Relaxed structures: In0.8125Ga0.1875As/In0.5Al0.5As on InAs(001)

Each layer is strained to the substrate's lattice, and an alloy is one quasirandom cell.

A superlattice of the two layers (Al12As48Ga5In31), relaxed in r2SCAN:
96
Lattice="8.6069 0 0 0 8.6069 0 0 0 34.6275" pbc="T T T"
In 8.571 4.347 0.737
In 4.342 8.565 0.75
Ga 4.348 4.351 0.772
In 8.561 8.56 0.784
As 2.248 4.332 2.1
As 6.368 4.404 2.236
As 2.167 8.589 2.22
As 6.429 8.501 2.354
In 2.195 2.195 3.655
In 6.42 2.186 3.705
In 2.188 6.419 3.701
Ga 6.417 6.415 3.715
As 0.016 2.155 5.136
As 8.511 6.44 5.07
As 4.396 6.356 5.187
As 4.295 2.248 5.253
Ga 4.32 4.314 6.629
In 8.594 4.315 6.622
In 4.317 8.59 6.638
In 8.591 8.586 6.629
As 2.253 4.315 8.024
As 6.356 4.3 8.049
As 2.159 8.6 8.142
As 6.446 0.002 8.168
In 2.194 2.193 9.622
In 6.418 2.191 9.63
In 2.192 6.418 9.614
In 6.415 6.415 9.622
As 8.6 2.169 11.101
As 0.003 6.435 11.075
As 4.316 2.245 11.221
As 4.3 6.363 11.197
Ga 4.314 4.32 12.605
In 8.59 4.317 12.622
In 4.316 8.593 12.638
In 8.587 8.591 12.593
As 2.262 4.294 13.993
As 2.137 0.015 14.105
As 6.34 4.396 14.059
As 6.462 8.51 14.17
In 6.418 2.184 15.54
In 2.188 6.423 15.537
Ga 6.417 6.42 15.528
In 2.194 2.19 15.587
As 8.505 6.337 16.898
As 8.587 2.262 17.031
As 4.404 6.457 17.016
As 4.331 2.147 17.15
Al 4.341 4.338 18.362
Al 8.565 4.338 18.356
Al 4.342 8.571 18.384
In 8.562 8.565 18.362
As 2.151 4.334 19.587
As 6.452 4.401 19.718
As 2.257 8.588 19.705
As 6.341 8.513 19.836
In 2.192 2.195 21.157
In 6.421 2.19 21.207
In 2.189 6.421 21.199
Al 6.422 6.42 21.178
As 8.494 6.453 22.535
As 0.014 2.149 22.646
As 4.423 6.34 22.653
As 4.293 2.258 22.764
Al 4.335 4.334 24.115
In 8.568 4.337 24.109
In 4.338 8.569 24.118
In 8.567 8.569 24.112
As 2.256 4.419 25.472
As 6.342 4.303 25.588
As 2.147 8.498 25.585
As 6.454 0.002 25.702
In 2.187 2.187 26.93
Al 6.422 2.184 26.943
Al 2.184 6.423 26.919
Al 6.423 6.425 26.933
As 0.001 6.343 28.174
As 8.498 2.257 28.285
As 4.301 6.454 28.287
As 4.416 2.151 28.399
Al 4.332 4.334 29.642
Al 8.575 4.334 29.627
In 8.57 8.571 29.645
Al 4.331 8.575 29.653
As 2.148 4.293 30.873
As 2.26 0.014 30.992
As 6.456 4.421 30.98
As 6.336 8.497 31.1
In 6.425 2.192 32.447
In 2.186 6.419 32.438
In 2.192 2.194 32.487
Al 6.424 6.42 32.462
As 8.51 6.465 33.8
As 8.59 2.139 33.933
As 4.403 6.342 33.91
As 4.333 2.267 34.043
